Relaxed structures from a DFT study of the reaction Mg (adatom) + Ga (top layer) → Mg (top layer) + Ga (adatom) (an adatom's exchange into the top layer) on clean GaSb(110)

They can include metastable forms and reference structures, such as a clean host or a free molecule. Learned potentials proposed many of the starting structures, and made any amorphous part.

A slab (Ga30H12MgSb30), relaxed in r2SCAN+rVV10 with the first 24 atoms held:
73
Lattice="12.9505 0 0 0 12.2098 0 0 0 22.5" pbc="T T F"
H 2.158 3.586 6
H 6.475 3.586 6
H 10.792 3.586 6
H 2.158 9.691 6
H 6.475 9.691 6
H 10.792 9.691 6
H 0 0.906 6.122
H 4.317 0.906 6.122
H 8.634 0.906 6.122
H 0 7.011 6.122
H 4.317 7.011 6.122
H 8.634 7.011 6.122
Ga 0 0 7.404
Ga 4.317 0 7.404
Ga 8.634 0 7.404
Sb 2.158 4.579 7.404
Sb 6.475 4.579 7.404
Sb 10.792 4.579 7.404
Ga 0 6.105 7.404
Ga 4.317 6.105 7.404
Ga 8.634 6.105 7.404
Sb 2.158 10.684 7.404
Sb 6.475 10.684 7.404
Sb 10.792 10.684 7.404
Ga 2.146 2.972 9.521
Ga 6.488 2.972 9.521
Ga 10.792 2.979 9.527
Ga 2.159 9.072 9.511
Ga 6.474 9.071 9.511
Ga 10.792 9.079 9.52
Sb 8.64 1.442 9.58
Sb 12.944 1.442 9.58
Sb 4.317 1.461 9.563
Sb 4.316 7.549 9.565
Sb 8.639 7.548 9.584
Sb 12.945 7.549 9.583
Sb 2.139 4.474 11.707
Sb 6.492 4.476 11.707
Sb 10.792 4.459 11.738
Ga 4.316 5.978 11.661
Ga 8.64 6.014 11.723
Ga 12.943 6.015 11.721
Sb 2.167 10.591 11.692
Sb 6.466 10.589 11.692
Sb 10.792 10.58 11.72
Ga 0.003 12.112 11.714
Ga 4.317 12.141 11.693
Ga 8.63 12.111 11.714
Sb 4.318 1.59 13.78
Ga 2.241 9.027 13.84
Ga 6.391 9.026 13.84
Sb 0.042 1.456 13.869
Sb 8.589 1.454 13.87
Sb 4.316 7.389 13.857
Sb 0.023 7.549 13.888
Sb 8.609 7.549 13.89
Ga 10.792 9.053 13.907
Ga 10.791 2.956 13.965
Ga 2.152 3.115 14.011
Ga 6.483 3.117 14.011
Ga 4.317 11.824 15.424
Ga 8.706 11.654 15.541
Ga 12.878 11.657 15.54
Ga 0.029 5.54 15.589
Ga 8.603 5.54 15.591
Ga 4.317 6.022 16.211
Sb 2.226 10.445 16.164
Sb 6.407 10.444 16.164
Sb 10.791 4.26 16.288
Sb 10.792 10.278 16.317
Sb 2.217 4.344 16.352
Sb 6.416 4.343 16.354
Mg 4.313 8.498 17.022

A slab (Ga30H12MgSb30), relaxed in r2SCAN+rVV10 with the first 24 atoms held:
73
Lattice="12.9505 0 0 0 12.2098 0 0 0 22.5" pbc="T T F"
H 2.158 3.586 6
H 6.475 3.586 6
H 10.792 3.586 6
H 2.158 9.691 6
H 6.475 9.691 6
H 10.792 9.691 6
H 0 0.906 6.122
H 4.317 0.906 6.122
H 8.634 0.906 6.122
H 0 7.011 6.122
H 4.317 7.011 6.122
H 8.634 7.011 6.122
Ga 0 0 7.404
Ga 4.317 0 7.404
Ga 8.634 0 7.404
Sb 2.158 4.579 7.404
Sb 6.475 4.579 7.404
Sb 10.792 4.579 7.404
Ga 0 6.105 7.404
Ga 4.317 6.105 7.404
Ga 8.634 6.105 7.404
Sb 2.158 10.684 7.404
Sb 6.475 10.684 7.404
Sb 10.792 10.684 7.404
Ga 2.158 2.979 9.528
Ga 6.463 2.972 9.521
Ga 10.804 2.972 9.521
Ga 2.159 9.079 9.52
Ga 6.475 9.072 9.511
Ga 10.792 9.072 9.511
Sb 0.006 1.442 9.58
Sb 4.31 1.442 9.58
Sb 8.633 1.461 9.562
Sb 0.005 7.549 9.583
Sb 4.312 7.549 9.583
Sb 8.633 7.55 9.564
Sb 2.158 4.459 11.738
Sb 6.458 4.475 11.708
Sb 10.809 4.475 11.708
Ga 0.007 6.014 11.722
Ga 4.31 6.014 11.722
Ga 8.634 5.978 11.658
Sb 2.158 10.58 11.72
Sb 6.484 10.59 11.692
Sb 10.783 10.59 11.692
Ga 4.32 12.111 11.715
Ga 8.633 12.141 11.691
Ga 12.946 12.111 11.714
Sb 8.633 1.586 13.78
Ga 6.558 9.025 13.84
Ga 10.709 9.025 13.841
Sb 4.358 1.458 13.868
Sb 12.908 1.457 13.869
Sb 8.633 7.389 13.856
Sb 4.339 7.548 13.887
Sb 12.928 7.548 13.888
Ga 2.158 9.054 13.907
Ga 2.158 2.959 13.966
Ga 6.47 3.113 14.01
Ga 10.797 3.113 14.011
Ga 8.634 11.82 15.425
Ga 0.072 11.656 15.536
Ga 4.244 11.656 15.535
Ga 4.345 5.54 15.589
Ga 12.922 5.54 15.589
Ga 8.633 6.014 16.209
Sb 6.542 10.443 16.165
Sb 10.725 10.443 16.167
Sb 2.158 4.262 16.29
Sb 2.158 10.281 16.315
Sb 6.531 4.342 16.354
Sb 10.736 4.342 16.353
Mg 8.63 8.494 16.998

A slab (Ga30H12MgSb30), relaxed in r2SCAN+rVV10 with the first 24 atoms held:
73
Lattice="12.9505 0 0 0 12.2098 0 0 0 25" pbc="T T F"
H 2.158 3.586 6
H 6.475 3.586 6
H 10.792 3.586 6
H 2.158 9.691 6
H 6.475 9.691 6
H 10.792 9.691 6
H 0 0.906 6.123
H 4.317 0.906 6.123
H 8.634 0.906 6.123
H 0 7.011 6.123
H 4.317 7.011 6.123
H 8.634 7.011 6.123
Ga 0 0 7.404
Ga 4.317 0 7.404
Ga 8.634 0 7.404
Sb 2.158 4.579 7.404
Sb 6.475 4.579 7.404
Sb 10.792 4.579 7.404
Ga 0 6.105 7.404
Ga 4.317 6.105 7.404
Ga 8.634 6.105 7.404
Sb 2.158 10.684 7.404
Sb 6.475 10.684 7.404
Sb 10.792 10.684 7.404
Ga 2.147 2.972 9.521
Ga 6.488 2.972 9.521
Ga 10.794 2.977 9.526
Ga 2.161 9.071 9.51
Ga 6.473 9.071 9.51
Ga 10.793 9.078 9.519
Sb 8.64 1.444 9.577
Sb 12.947 1.442 9.581
Sb 4.318 1.461 9.563
Sb 4.317 7.547 9.566
Sb 8.639 7.55 9.582
Sb 12.946 7.549 9.583
Sb 2.141 4.475 11.71
Sb 6.494 4.475 11.707
Sb 10.793 4.456 11.736
Ga 4.317 5.976 11.662
Ga 8.644 6.011 11.717
Ga 12.943 6.013 11.719
Sb 2.168 10.589 11.69
Sb 6.469 10.593 11.689
Sb 10.793 10.58 11.719
Ga 0.005 12.11 11.715
Ga 4.317 12.139 11.692
Ga 8.633 12.113 11.71
Sb 4.316 1.59 13.777
Ga 2.239 9.026 13.836
Ga 6.395 9.028 13.835
Sb 0.044 1.455 13.87
Sb 8.594 1.456 13.866
Sb 4.318 7.394 13.853
Sb 0.023 7.549 13.883
Sb 8.611 7.55 13.882
Ga 10.791 9.054 13.908
Ga 10.793 2.955 13.964
Ga 2.153 3.115 14.014
Ga 6.483 3.113 14.009
Ga 4.322 11.821 15.418
Ga 8.711 11.657 15.538
Ga 12.882 11.655 15.539
Ga 0.034 5.543 15.588
Ga 8.61 5.539 15.58
Ga 4.319 6.015 16.201
Sb 2.231 10.444 16.16
Sb 6.411 10.441 16.16
Sb 6.422 4.347 16.347
Sb 10.797 4.264 16.284
Sb 10.795 10.281 16.318
Sb 2.217 4.341 16.355
Mg 4.32 8.493 17.01

A slab (Ga30H12MgSb30), relaxed in r2SCAN+rVV10 with the first 24 atoms held:
73
Lattice="12.9505 0 0 0 12.2098 0 0 0 25" pbc="T T F"
H 2.158 3.586 6
H 6.475 3.586 6
H 10.792 3.586 6
H 2.158 9.691 6
H 6.475 9.691 6
H 10.792 9.691 6
H 0 0.906 6.123
H 4.317 0.906 6.123
H 8.634 0.906 6.123
H 0 7.011 6.123
H 4.317 7.011 6.123
H 8.634 7.011 6.123
Ga 0 0 7.404
Ga 4.317 0 7.404
Ga 8.634 0 7.404
Sb 2.158 4.579 7.404
Sb 6.475 4.579 7.404
Sb 10.792 4.579 7.404
Ga 0 6.105 7.404
Ga 4.317 6.105 7.404
Ga 8.634 6.105 7.404
Sb 2.158 10.684 7.404
Sb 6.475 10.684 7.404
Sb 10.792 10.684 7.404
Ga 2.158 2.983 9.54
Ga 6.475 2.974 9.517
Ga 10.795 2.98 9.521
Ga 2.156 9.068 9.51
Ga 6.475 9.066 9.51
Ga 10.793 9.066 9.51
Sb 4.316 1.448 9.569
Sb 8.64 1.45 9.573
Sb 12.947 1.45 9.571
Sb 0 7.545 9.58
Sb 8.637 7.549 9.575
Sb 4.314 7.55 9.574
Ga 4.318 12.044 11.642
Sb 2.175 4.501 11.735
Sb 6.458 4.535 11.667
Sb 10.804 4.488 11.716
Ga 0.015 6.026 11.73
Ga 8.644 6.016 11.714
Sb 10.789 10.52 11.729
Sb 2.127 10.574 11.698
Sb 6.505 10.563 11.703
Ga 8.659 12.094 11.683
Ga 12.919 12.09 11.672
Ga 4.301 6.096 11.759
Sb 4.292 1.454 13.73
Sb 0.014 1.437 13.794
Sb 8.634 1.453 13.812
Ga 6.465 2.991 13.81
Ga 10.805 2.966 13.908
Sb 0.051 7.529 13.92
Sb 8.586 7.519 13.909
Sb 4.303 7.616 13.916
Ga 2.142 3.015 13.962
Ga 10.794 9.023 13.976
Ga 6.446 9.141 13.962
Ga 2.181 9.169 13.963
Ga 8.769 5.456 15.544
Ga 0.014 11.701 15.529
Ga 8.669 11.684 15.521
Ga 0.029 5.473 15.577
Mg 4.085 5.607 15.75
Ga 4.338 11.875 15.681
Sb 6.481 4.263 16.169
Sb 10.848 4.15 16.32
Sb 6.494 10.449 16.296
Sb 10.814 10.389 16.278
Sb 2.189 10.476 16.312
Sb 1.993 3.989 16.428
Ga 5.182 1.921 16.799
